Relaxed structures from a DFT study of the coincidence interface of Ru(0001) with Al-terminated α-Al2O3(0001)

They can include metastable forms and reference structures, such as a clean host or a free molecule. Learned potentials proposed many of the starting structures, and made any amorphous part.

A slab (Al32O48Ru84), relaxed in r2SCAN with the first 164 atoms held:
164
Lattice="8.113 4.684 0 -8.113 4.684 0 0 0 31.8094" pbc="T T F"
Ru 2.701 6.247 5
Ru 1.348 8.589 5
Ru -0.004 1.562 5
Ru 2.701 1.562 5
Ru -4.06 3.904 5
Ru -1.355 3.905 5
Ru 1.348 3.905 5
Ru 4.053 3.904 5
Ru 6.758 3.905 5
Ru -2.708 6.247 5
Ru -0.004 6.246 5
Ru 5.405 6.247 5
Ru -1.356 2.343 7.047
Ru 1.349 2.343 7.046
Ru 4.053 2.343 7.046
Ru -5.412 4.685 7.047
Ru -2.708 4.685 7.046
Ru -0.004 4.685 7.046
Ru 2.701 4.685 7.047
Ru 5.405 4.685 7.046
Ru 8.109 4.685 7.046
Ru -1.356 7.027 7.047
Ru 1.349 7.027 7.046
Ru 4.053 7.027 7.046
Ru -0.004 1.562 9.183
Ru 2.701 1.562 9.183
Ru -4.06 3.904 9.183
Ru -1.356 3.904 9.183
Ru 1.349 3.904 9.183
Ru 4.053 3.904 9.183
Ru 6.757 3.904 9.183
Ru -2.708 6.246 9.183
Ru -0.004 6.246 9.183
Ru 2.701 6.246 9.183
Ru 5.405 6.246 9.183
Ru 1.349 8.588 9.183
Ru -1.356 2.343 11.33
Ru 1.349 2.343 11.329
Ru 4.053 2.343 11.325
Ru -5.412 4.685 11.33
Ru -2.708 4.685 11.329
Ru -0.004 4.685 11.325
Ru 2.701 4.685 11.33
Ru 5.405 4.685 11.329
Ru 8.109 4.685 11.325
Ru -1.356 7.027 11.33
Ru 1.349 7.027 11.329
Ru 4.053 7.027 11.325
Ru -0.004 1.56 13.463
Ru 2.702 1.563 13.463
Ru -4.06 3.902 13.463
Ru -1.354 3.905 13.463
Ru 1.347 3.905 13.463
Ru 4.053 3.902 13.463
Ru 6.759 3.905 13.463
Ru -2.709 6.247 13.463
Ru -0.004 6.244 13.463
Ru 2.702 6.247 13.463
Ru 5.404 6.247 13.463
Ru 1.347 8.589 13.463
Ru -1.356 2.343 15.6
Ru 1.349 2.343 15.596
Ru 4.053 2.343 15.614
Ru -5.412 4.685 15.6
Ru -2.708 4.685 15.596
Ru -0.004 4.685 15.614
Ru 2.701 4.685 15.6
Ru 5.405 4.685 15.596
Ru 8.109 4.685 15.614
Ru -1.356 7.027 15.6
Ru 1.349 7.027 15.596
Ru 4.053 7.027 15.614
Ru 2.64 1.531 17.658
Ru 0 1.63 17.658
Ru -1.416 3.873 17.658
Ru 1.406 3.868 17.658
Ru 6.697 3.873 17.658
Ru -4.057 3.972 17.658
Ru 4.056 3.972 17.658
Ru -2.651 6.21 17.658
Ru 2.64 6.215 17.658
Ru 5.462 6.21 17.658
Ru 0 6.314 17.658
Ru 1.406 8.552 17.658
Al 4.053 2.343 19.632
Al -0.004 4.685 19.632
Al 8.109 4.685 19.632
Al 4.053 7.027 19.632
O 2.596 1.545 20.106
O 0.034 1.662 20.106
O 1.416 3.822 20.106
O -1.46 3.887 20.106
O 6.653 3.887 20.106
O -4.023 4.004 20.106
O 4.09 4.004 20.106
O -2.64 6.164 20.106
O 2.596 6.229 20.106
O 5.473 6.164 20.106
O 0.034 6.346 20.106
O 1.416 8.506 20.106
Al -1.356 2.343 21.023
Al -5.412 4.685 21.023
Al 2.701 4.685 21.023
Al -1.356 7.027 21.023
Al 1.349 2.343 21.286
Al -2.708 4.685 21.286
Al 5.405 4.685 21.286
Al 1.349 7.027 21.286
O -1.359 0.886 22.272
O -2.616 3.074 22.272
O -0.092 3.069 22.272
O -5.415 3.228 22.272
O 2.698 3.228 22.272
O -6.672 5.416 22.272
O -4.149 5.411 22.272
O 1.441 5.416 22.272
O 3.964 5.411 22.272
O -1.359 5.57 22.272
O -2.616 7.758 22.272
O -0.092 7.753 22.272
Al 4.053 2.343 23.151
Al -0.004 4.685 23.151
Al 8.109 4.685 23.151
Al 4.053 7.027 23.151
Al -1.356 2.343 23.593
Al -5.412 4.685 23.593
Al 2.701 4.685 23.593
Al -1.356 7.027 23.593
O -0.006 1.461 24.478
O -2.795 1.615 24.478
O 2.79 1.611 24.478
O -4.062 3.803 24.478
O 4.051 3.803 24.478
O -6.851 3.957 24.478
O -1.267 3.953 24.478
O 1.262 3.957 24.478
O 6.846 3.953 24.478
O -0.006 6.145 24.478
O -2.795 6.299 24.478
O 2.79 6.295 24.478
Al 1.349 2.343 25.485
Al -2.708 4.685 25.485
Al 5.405 4.685 25.485
Al 1.349 7.027 25.485
Al 4.053 2.343 25.745
Al -0.004 4.685 25.745
Al 8.109 4.685 25.745
Al 4.053 7.027 25.745
O 1.278 0.868 26.647
O 2.662 3.019 26.647
O 0.107 3.142 26.647
O -2.779 3.21 26.647
O 5.334 3.21 26.647
O -1.395 5.361 26.647
O 6.718 5.361 26.647
O -3.95 5.484 26.647
O 4.163 5.484 26.647
O 1.278 5.552 26.647
O 2.662 7.703 26.647
O 0.107 7.826 26.647
Al -1.356 2.343 26.837
Al -5.412 4.685 26.837
Al 2.701 4.685 26.837
Al -1.356 7.027 26.837

A slab (Al32O48Ru83), relaxed in r2SCAN with the first 163 atoms held:
163
Lattice="8.113 4.684 0 -8.113 4.684 0 0 0 31.7439" pbc="T T F"
Ru -4.121 3.938 5.001
Ru 5.346 6.28 5.005
Ru -0.063 1.596 5.001
Ru 2.641 1.597 5.001
Ru -1.415 3.94 5.001
Ru 1.287 3.939 5.002
Ru 3.992 3.938 5.001
Ru 6.698 3.939 5
Ru -2.769 6.282 5.002
Ru -0.064 6.28 5.001
Ru 2.641 6.281 5.001
Ru 1.289 8.623 5.002
Ru -1.417 2.377 7.046
Ru 1.289 2.377 7.049
Ru 3.992 2.377 7.049
Ru -0.063 4.72 7.049
Ru 5.345 4.721 7.046
Ru 8.049 4.719 7.05
Ru -1.415 7.061 7.05
Ru 1.288 7.062 7.05
Ru 3.993 7.061 7.045
Ru -5.473 4.72 7.05
Ru -2.768 4.72 7.051
Ru 2.64 4.719 7.051
Ru -0.065 1.596 9.18
Ru 2.64 1.596 9.185
Ru -4.119 3.939 9.18
Ru -1.417 3.938 9.181
Ru 1.289 3.939 9.187
Ru 3.993 3.94 9.181
Ru 6.697 3.94 9.18
Ru -2.768 6.28 9.187
Ru -0.063 6.281 9.185
Ru 2.641 6.28 9.18
Ru 5.345 6.281 9.197
Ru 1.287 8.624 9.186
Ru -1.415 2.378 11.328
Ru 1.29 2.377 11.329
Ru 3.993 2.377 11.323
Ru -5.472 4.721 11.33
Ru -2.769 4.718 11.343
Ru -0.063 4.72 11.323
Ru 2.642 4.721 11.344
Ru 5.345 4.719 11.327
Ru 8.047 4.721 11.338
Ru -1.415 7.06 11.329
Ru 1.287 7.061 11.329
Ru 3.991 7.063 11.322
Ru -0.067 1.595 13.461
Ru 2.642 1.6 13.464
Ru -4.12 3.931 13.465
Ru -1.409 3.935 13.463
Ru 1.286 3.942 13.476
Ru 4 3.935 13.463
Ru 6.697 3.942 13.461
Ru -2.771 6.282 13.476
Ru -0.066 6.278 13.464
Ru 2.647 6.284 13.466
Ru 5.342 6.282 13.468
Ru 1.287 8.624 13.471
Ru -1.458 2.348 15.59
Ru 1.289 2.384 15.59
Ru 3.989 2.368 15.613
Ru -5.477 4.734 15.591
Ru -2.767 4.699 15.595
Ru -0.056 4.729 15.612
Ru 2.659 4.728 15.599
Ru 8.039 4.725 15.617
Ru 5.35 4.771 15.587
Ru 4.021 7.045 15.603
Ru -1.421 7.059 15.595
Ru 1.274 7.059 15.588
Ru 2.555 1.571 17.65
Ru -0.082 1.661 17.642
Ru -1.483 3.851 17.629
Ru 1.375 3.899 17.647
Ru 6.626 3.933 17.645
Ru -4.114 4.028 17.647
Ru 4.044 4.046 17.633
Ru -2.694 6.218 17.647
Ru 2.561 6.236 17.648
Ru -0.08 6.369 17.65
Ru 1.371 8.572 17.641
Al 4.157 6.96 19.423
Al 4.036 2.357 19.576
Al -0.025 4.686 19.576
Al 8.083 4.7 19.594
O 2.583 1.543 20.033
O 0.021 1.68 20.039
O 1.411 3.834 20.027
O -1.478 3.877 20.032
O 6.63 3.884 20.035
O -4.027 3.958 19.998
O 4.083 4.018 20.028
O -2.655 6.162 20.03
O 2.629 6.249 19.997
O 0.022 6.352 20.032
O 1.4 8.512 20.022
O 5.471 6.152 20.131
Al -5.405 4.665 20.929
Al 2.7 4.709 20.941
Al -1.371 2.341 20.976
Al -1.368 7.028 20.958
Al 1.344 2.346 21.223
Al -2.721 4.671 21.208
Al 5.397 4.703 21.237
Al 1.356 7.032 21.196
O -1.351 0.885 22.23
O -2.613 3.089 22.227
O -0.093 3.076 22.202
O -5.419 3.229 22.192
O 2.695 3.23 22.191
O -6.676 5.412 22.194
O -4.154 5.408 22.182
O 1.435 5.424 22.182
O 3.948 5.406 22.22
O -1.366 5.57 22.192
O -2.624 7.76 22.201
O -0.096 7.756 22.194
Al -4.063 2.346 23.073
Al 4.046 2.341 23.075
Al -0.006 4.692 23.076
Al -0.001 9.367 23.086
Al -1.357 2.344 23.534
Al -5.418 4.684 23.511
Al 2.701 4.688 23.519
Al -1.36 7.03 23.522
O -0.005 1.464 24.415
O -2.798 1.616 24.414
O 2.787 1.612 24.397
O -4.069 3.806 24.405
O 4.048 3.802 24.407
O -6.854 3.958 24.405
O -1.267 3.957 24.411
O 1.26 3.961 24.401
O 6.844 3.951 24.413
O -0.008 6.147 24.401
O -2.8 6.298 24.4
O 2.783 6.298 24.406
Al 1.347 2.345 25.412
Al -2.712 4.687 25.411
Al 5.402 4.686 25.416
Al 1.346 7.029 25.412
Al -0.006 0.004 25.679
Al 4.051 2.345 25.669
Al -0.007 4.687 25.671
Al 4.049 7.028 25.672
O 1.278 0.869 26.577
O 2.659 3.021 26.57
O 0.105 3.145 26.576
O -2.782 3.212 26.574
O 5.331 3.21 26.575
O -1.398 5.365 26.572
O 6.716 5.363 26.581
O -3.953 5.487 26.571
O 4.159 5.485 26.577
O 1.273 5.553 26.573
O 2.659 7.703 26.576
O 0.105 7.827 26.577
Al -1.358 2.346 26.765
Al -5.413 4.685 26.764
Al 2.697 4.686 26.763
Al -1.358 7.03 26.768

A slab (Al32O48Ru84), relaxed in r2SCAN with the first 2 atoms held:
164
Lattice="8.113 4.684 0 -8.113 4.684 0 0 0 42.8352" pbc="T T F"
O -4.063 3.803 11.345
Ru 1.35 7.026 25.723
Al 4.054 2.342 6.78
Al -0.003 4.684 6.78
Al 8.11 4.684 6.78
Al 4.054 7.026 6.78
O 2.591 1.543 6.965
O 0.037 1.667 6.965
O 1.421 3.817 6.965
O -1.466 3.885 6.965
O 6.647 3.885 6.965
O -4.019 4.009 6.965
O 4.094 4.009 6.965
O -2.636 6.159 6.965
O 2.591 6.227 6.965
O 5.477 6.159 6.965
O 0.037 6.351 6.965
O 1.421 8.501 6.965
Al -1.355 2.342 7.863
Al -5.411 4.684 7.863
Al 2.702 4.684 7.863
Al -1.355 7.026 7.863
Al 1.35 2.342 8.129
Al -2.707 4.684 8.129
Al 5.406 4.684 8.129
Al 1.35 7.026 8.129
O -1.351 0.881 9.134
O -2.622 3.069 9.134
O -0.091 3.076 9.134
O -5.407 3.223 9.134
O 2.706 3.223 9.134
O -6.679 5.411 9.134
O -4.148 5.418 9.134
O 1.434 5.411 9.134
O 3.965 5.418 9.134
O -1.351 5.565 9.134
O -2.622 7.753 9.134
O -0.091 7.76 9.134
Al 4.054 2.342 10.033
Al -0.003 4.684 10.033
Al 8.11 4.684 10.033
Al 4.054 7.026 10.033
Al -1.355 2.342 10.446
Al -5.411 4.684 10.446
Al 2.702 4.684 10.446
Al -1.355 7.026 10.446
O -0.007 1.461 11.345
O -2.792 1.615 11.345
O 4.05 3.803 11.345
O -6.848 3.957 11.345
O -1.266 3.95 11.345
O 1.265 3.957 11.345
O -0.007 6.146 11.345
O -5.323 6.292 11.345
O -2.792 6.299 11.345
O 2.79 6.292 11.345
O -1.266 8.634 11.345
Al 1.35 2.342 12.349
Al -2.707 4.684 12.349
Al 5.406 4.684 12.349
Al 1.35 7.026 12.349
Al 4.054 2.342 12.616
Al -0.003 4.684 12.616
Al 8.11 4.684 12.616
Al 4.054 7.026 12.616
O 1.278 0.868 13.513
O 2.662 3.018 13.513
O 0.108 3.141 13.513
O -2.778 3.21 13.513
O 5.335 3.21 13.513
O -1.395 5.36 13.513
O 6.718 5.36 13.513
O -3.948 5.483 13.513
O 4.165 5.483 13.513
O 1.278 5.552 13.513
O 2.662 7.702 13.513
O 0.108 7.825 13.513
Al -1.355 2.342 13.699
Al -5.411 4.684 13.699
Al 2.702 4.684 13.699
Al -1.355 7.026 13.699
Ru -0.003 1.562 23.674
Ru 2.702 1.562 23.674
Ru -4.059 3.904 23.674
Ru -1.355 3.904 23.674
Ru 1.35 3.903 23.674
Ru 4.054 3.904 23.674
Ru 6.758 3.904 23.674
Ru -2.707 6.246 23.674
Ru -0.003 6.246 23.674
Ru 2.702 6.246 23.674
Ru 5.406 6.246 23.674
Ru 1.35 8.588 23.674
Ru -1.355 2.342 25.723
Ru 1.35 2.342 25.723
Ru 4.054 2.342 25.723
Ru -5.411 4.684 25.723
Ru -2.707 4.684 25.723
Ru -0.003 4.684 25.723
Ru 2.702 4.684 25.723
Ru 5.406 4.684 25.723
Ru 8.11 4.684 25.723
Ru -1.355 7.026 25.723
Ru 4.054 7.026 25.723
Ru -0.003 1.561 27.857
Ru 2.702 1.561 27.857
Ru -4.059 3.904 27.857
Ru -1.355 3.904 27.857
Ru 1.35 3.904 27.857
Ru 4.054 3.904 27.857
Ru 6.758 3.904 27.857
Ru -2.707 6.246 27.857
Ru -0.003 6.246 27.857
Ru 2.702 6.246 27.857
Ru 5.406 6.246 27.857
Ru 1.35 8.588 27.857
Ru -1.355 2.342 30.001
Ru 1.35 2.342 30.001
Ru 4.054 2.342 30.001
Ru -5.411 4.684 30.001
Ru -2.707 4.684 30.001
Ru -0.003 4.684 30.001
Ru 2.702 4.684 30.001
Ru 5.406 4.684 30.001
Ru 8.11 4.684 30.001
Ru -1.355 7.026 30.001
Ru 1.35 7.026 30.001
Ru 4.054 7.026 30.001
Ru -0.003 1.561 32.144
Ru 2.702 1.561 32.144
Ru -4.059 3.904 32.144
Ru -1.355 3.904 32.144
Ru 1.35 3.904 32.144
Ru 4.054 3.904 32.144
Ru 6.758 3.904 32.144
Ru -2.707 6.246 32.144
Ru -0.003 6.246 32.144
Ru 2.702 6.246 32.144
Ru 5.406 6.246 32.144
Ru 1.35 8.588 32.144
Ru -1.355 2.342 34.278
Ru 1.35 2.342 34.278
Ru 4.054 2.342 34.278
Ru -5.411 4.684 34.278
Ru -2.707 4.684 34.278
Ru -0.003 4.684 34.278
Ru 2.702 4.684 34.278
Ru 5.406 4.684 34.278
Ru 8.11 4.684 34.278
Ru -1.355 7.026 34.278
Ru 1.35 7.026 34.278
Ru 4.054 7.026 34.278
Ru -0.003 1.562 36.327
Ru 2.702 1.561 36.327
Ru -4.059 3.904 36.327
Ru -1.355 3.904 36.327
Ru 1.35 3.903 36.327
Ru 4.054 3.904 36.327
Ru 6.758 3.904 36.327
Ru -2.707 6.246 36.327
Ru -0.003 6.246 36.327
Ru 2.702 6.246 36.327
Ru 5.406 6.246 36.327
Ru 1.35 8.588 36.327

A slab (Al32O48Ru84), relaxed in r2SCAN with the first 2 atoms held:
164
Lattice="8.113 4.684 0 -8.113 4.684 0 0 0 42.7661" pbc="T T F"
O -4.062 3.803 13.321
Ru 1.349 7.027 27.698
Ru 4.144 5.061 5.714
Ru -1.512 8.228 5.843
Ru 3.829 2.724 5.912
Ru 0.221 1.465 5.964
Ru -6.505 4.291 5.975
Ru 2.081 5.514 6.727
Ru -1.817 3.558 6.751
Ru -4.371 4.568 6.832
Ru -2.306 6.001 6.771
Ru 0.251 6.974 6.805
Ru 1.678 3.124 6.874
Ru 6.048 5.783 6.879
Al -4.053 2.346 8.167
Al -8.052 4.704 8.313
Al -0.017 4.68 8.283
Al 3.993 2.421 8.359
O -2.629 6.201 8.843
O 2.62 6.166 8.753
O -1.48 3.855 8.855
O -4.093 3.996 8.876
O 5.443 6.176 8.907
O 0.037 6.341 8.901
O 2.627 1.594 9.049
O 1.362 3.801 8.971
O 6.731 3.96 9.04
O 0.051 1.599 9.076
O 4.11 3.972 9.065
O 1.374 8.515 9.071
Al -1.345 2.311 9.887
Al -5.447 4.705 9.9
Al 2.712 4.681 9.875
Al -1.347 7.075 9.867
Al -2.725 4.683 10.133
Al 1.335 2.319 10.2
Al 5.41 4.666 10.154
Al 1.341 7.066 10.166
O -1.36 5.561 11.046
O -2.628 3.082 11.07
O -0.116 3.086 11.129
O -5.4 3.22 11.115
O -4.133 5.402 11.109
O 1.439 5.437 11.068
O 3.952 5.434 11.111
O -2.613 7.734 11.133
O -1.397 0.902 11.17
O 2.668 3.249 11.168
O -6.658 5.418 11.2
O -0.1 7.727 11.164
Al -4.056 2.348 11.992
Al 4.042 2.342 11.996
Al -0.009 4.701 11.979
Al 8.094 4.685 12.007
Al -1.356 2.348 12.458
Al -5.423 4.682 12.468
Al 2.704 4.688 12.451
Al -1.367 7.036 12.452
O -0.01 1.466 13.342
O -2.805 1.626 13.327
O 2.794 1.614 13.337
O 4.056 3.808 13.329
O -1.282 3.966 13.313
O 1.25 3.968 13.319
O 6.84 3.958 13.339
O -0.013 6.14 13.31
O -2.799 6.295 13.323
O 2.779 6.299 13.324
O 1.255 8.636 13.345
Al 1.344 2.348 14.338
Al -2.714 4.689 14.336
Al 5.401 4.69 14.342
Al 1.341 7.029 14.338
Al -0.008 0.004 14.607
Al -4.067 2.348 14.592
Al 4.049 2.347 14.596
Al -0.012 4.689 14.582
O 1.275 0.872 15.507
O 2.656 3.028 15.493
O 0.097 3.149 15.489
O -2.782 3.213 15.494
O 5.329 3.211 15.501
O -1.399 5.367 15.489
O 6.712 5.367 15.506
O -3.956 5.486 15.498
O 4.155 5.489 15.496
O 1.269 5.554 15.489
O 2.658 7.709 15.498
O 0.098 7.825 15.504
Al -1.361 2.348 15.71
Al -5.417 4.688 15.715
Al 2.693 4.692 15.703
Al -1.363 7.029 15.716
Ru -0.004 1.562 25.653
Ru 2.701 1.562 25.653
Ru -4.06 3.904 25.653
Ru -1.356 3.905 25.653
Ru 1.348 3.904 25.653
Ru 4.053 3.904 25.653
Ru 6.757 3.904 25.653
Ru -2.708 6.247 25.653
Ru -0.004 6.247 25.653
Ru 2.701 6.247 25.653
Ru 5.405 6.247 25.653
Ru 1.348 8.588 25.653
Ru -1.356 2.343 27.697
Ru 1.348 2.343 27.697
Ru 4.053 2.343 27.698
Ru -5.412 4.685 27.698
Ru -2.708 4.685 27.697
Ru -0.004 4.685 27.698
Ru 2.701 4.685 27.698
Ru 5.405 4.685 27.697
Ru 8.109 4.685 27.698
Ru -1.356 7.027 27.698
Ru 4.053 7.027 27.698
Ru -0.004 1.562 29.832
Ru 2.701 1.562 29.832
Ru -4.06 3.904 29.832
Ru -1.356 3.904 29.832
Ru 1.348 3.905 29.832
Ru 4.053 3.904 29.832
Ru 6.757 3.905 29.832
Ru -2.708 6.247 29.832
Ru -0.004 6.246 29.832
Ru 2.701 6.246 29.832
Ru 5.405 6.247 29.832
Ru 1.348 8.589 29.832
Ru -1.356 2.343 31.991
Ru 1.348 2.343 31.991
Ru 4.053 2.343 31.991
Ru -5.412 4.685 31.991
Ru -2.708 4.685 31.991
Ru -0.004 4.685 31.991
Ru 2.701 4.685 31.991
Ru 5.405 4.685 31.991
Ru 8.109 4.685 31.991
Ru -1.356 7.027 31.991
Ru 1.348 7.027 31.991
Ru 4.053 7.027 31.991
Ru -0.004 1.563 34.126
Ru 2.701 1.563 34.126
Ru -4.06 3.905 34.126
Ru -1.356 3.905 34.126
Ru 1.348 3.905 34.126
Ru 4.053 3.905 34.126
Ru 6.757 3.905 34.126
Ru -2.708 6.247 34.126
Ru -0.004 6.247 34.126
Ru 2.701 6.247 34.126
Ru 5.405 6.247 34.126
Ru 1.348 8.589 34.126
Ru -1.356 2.343 36.169
Ru 1.348 2.343 36.169
Ru 4.053 2.343 36.169
Ru -5.412 4.685 36.169
Ru -2.708 4.685 36.169
Ru -0.004 4.685 36.169
Ru 2.7 4.685 36.169
Ru 5.405 4.685 36.169
Ru 8.109 4.685 36.169
Ru -1.356 7.027 36.169
Ru 1.348 7.027 36.169
Ru 4.053 7.027 36.169

A slab (Al32O48Ru84, net moment 2.8 μB), relaxed in r2SCAN with the first 2 atoms held:
164
Lattice="8.113 4.684 0 -8.113 4.684 0 0 0 42.7661" pbc="T T F"
O -4.062 3.803 13.321
Ru 1.349 7.027 27.698
Ru 0.729 8.29 5.533
Ru -4.572 6.548 5.945
Ru -2.265 7.626 5.909
Ru -0.282 0.991 6.005
Ru -3.447 3.2 6.002
Ru 0.954 4.407 5.954
Ru 3.416 4.375 6.383
Ru -0.204 6.44 6.646
Ru -5.491 4.349 6.671
Ru 5.537 5.641 6.79
Ru -2.555 5.158 6.927
Ru 1.248 2.389 7.112
Al -4.128 2.441 8.329
Al 4.01 2.353 8.336
Al 8.078 4.683 8.292
Al 0.023 4.596 8.37
O 5.443 6.18 8.83
O 0.022 6.321 8.811
O -6.701 3.882 8.9
O -1.464 3.917 8.944
O 6.668 3.906 8.944
O 4.074 3.98 8.948
O -2.68 6.162 8.913
O 0.067 1.644 8.98
O 2.585 1.606 9.021
O 1.385 3.79 9.049
O -4.041 4.026 9.025
O 2.627 6.26 8.963
Al -1.363 2.351 9.839
Al -1.352 7.033 9.828
Al -5.438 4.716 9.907
Al 2.711 4.71 9.868
Al 5.403 4.66 10.118
Al 1.379 7.047 10.092
Al -2.724 4.684 10.174
Al 1.347 2.353 10.254
O -1.375 0.893 11.081
O -2.624 3.06 11.096
O -0.118 3.07 11.14
O -5.435 3.247 11.129
O -4.156 5.424 11.147
O 1.433 5.434 11.096
O 3.978 5.41 11.108
O -1.354 5.58 11.085
O -2.614 7.744 11.097
O -0.084 7.741 11.068
O 2.698 3.249 11.168
O -6.678 5.422 11.158
Al 4.057 2.352 12.009
Al -0.003 4.699 11.987
Al 8.089 4.674 11.974
Al 4.04 7.028 11.981
Al -1.365 2.348 12.436
Al 2.701 4.686 12.443
Al -1.361 7.023 12.421
Al -5.42 4.688 12.464
O -0.016 1.461 13.316
O 2.785 1.615 13.342
O 4.054 3.807 13.329
O -1.28 3.964 13.313
O 1.253 3.963 13.321
O 6.841 3.955 13.292
O -0.011 6.148 13.306
O -2.796 6.303 13.32
O 2.785 6.299 13.313
O 5.312 6.3 13.314
O 1.248 8.636 13.321
Al 1.341 2.346 14.333
Al -2.713 4.688 14.331
Al 5.401 4.687 14.324
Al 1.342 7.029 14.323
Al -4.064 2.346 14.583
Al 4.046 2.347 14.6
Al -0.012 4.687 14.582
Al 8.106 4.686 14.576
O 1.27 0.867 15.49
O 2.654 3.027 15.498
O 0.096 3.144 15.485
O -2.782 3.21 15.488
O 5.333 3.213 15.49
O -1.399 5.365 15.488
O 6.713 5.361 15.478
O -3.956 5.485 15.496
O 4.156 5.488 15.486
O 1.271 5.555 15.482
O 2.656 7.708 15.483
O 0.096 7.827 15.479
Al -1.362 2.341 15.69
Al -5.419 4.688 15.7
Al 2.694 4.693 15.698
Al -1.361 7.028 15.699
Ru -0.004 1.562 25.654
Ru 2.701 1.562 25.654
Ru -4.06 3.904 25.654
Ru -1.356 3.904 25.654
Ru 1.349 3.904 25.654
Ru 4.053 3.904 25.654
Ru 6.757 3.904 25.654
Ru -2.708 6.246 25.654
Ru -0.003 6.246 25.654
Ru 2.701 6.246 25.654
Ru 5.405 6.246 25.654
Ru 1.349 8.588 25.654
Ru -1.356 2.343 27.698
Ru 1.349 2.343 27.698
Ru 4.053 2.343 27.698
Ru -5.412 4.685 27.698
Ru -2.708 4.685 27.698
Ru -0.004 4.685 27.698
Ru 2.701 4.685 27.698
Ru 5.405 4.685 27.698
Ru 8.109 4.685 27.698
Ru -1.356 7.027 27.698
Ru 4.053 7.027 27.698
Ru -0.004 1.562 29.833
Ru 2.701 1.562 29.833
Ru -4.06 3.904 29.833
Ru -1.356 3.904 29.833
Ru 1.349 3.904 29.833
Ru 4.053 3.904 29.833
Ru 6.757 3.904 29.833
Ru -2.708 6.246 29.833
Ru -0.004 6.246 29.833
Ru 2.701 6.246 29.833
Ru 5.405 6.246 29.833
Ru 1.349 8.588 29.833
Ru -1.356 2.343 31.991
Ru 1.349 2.343 31.991
Ru 4.053 2.343 31.991
Ru -5.412 4.685 31.991
Ru -2.708 4.685 31.991
Ru -0.004 4.685 31.991
Ru 2.701 4.685 31.991
Ru 5.405 4.685 31.991
Ru 8.109 4.685 31.991
Ru -1.356 7.027 31.991
Ru 1.349 7.027 31.991
Ru 4.053 7.027 31.991
Ru -0.004 1.562 34.126
Ru 2.701 1.562 34.126
Ru -4.06 3.904 34.126
Ru -1.356 3.904 34.126
Ru 1.349 3.904 34.126
Ru 4.053 3.904 34.126
Ru 6.757 3.904 34.126
Ru -2.708 6.246 34.126
Ru -0.004 6.246 34.126
Ru 2.701 6.246 34.126
Ru 5.405 6.246 34.126
Ru 1.349 8.588 34.126
Ru -1.356 2.343 36.17
Ru 1.349 2.343 36.17
Ru 4.053 2.343 36.17
Ru -5.412 4.685 36.17
Ru -2.708 4.685 36.17
Ru -0.004 4.685 36.17
Ru 2.701 4.685 36.17
Ru 5.405 4.685 36.17
Ru 8.109 4.685 36.17
Ru -1.356 7.027 36.17
Ru 1.349 7.027 36.17
Ru 4.053 7.027 36.17
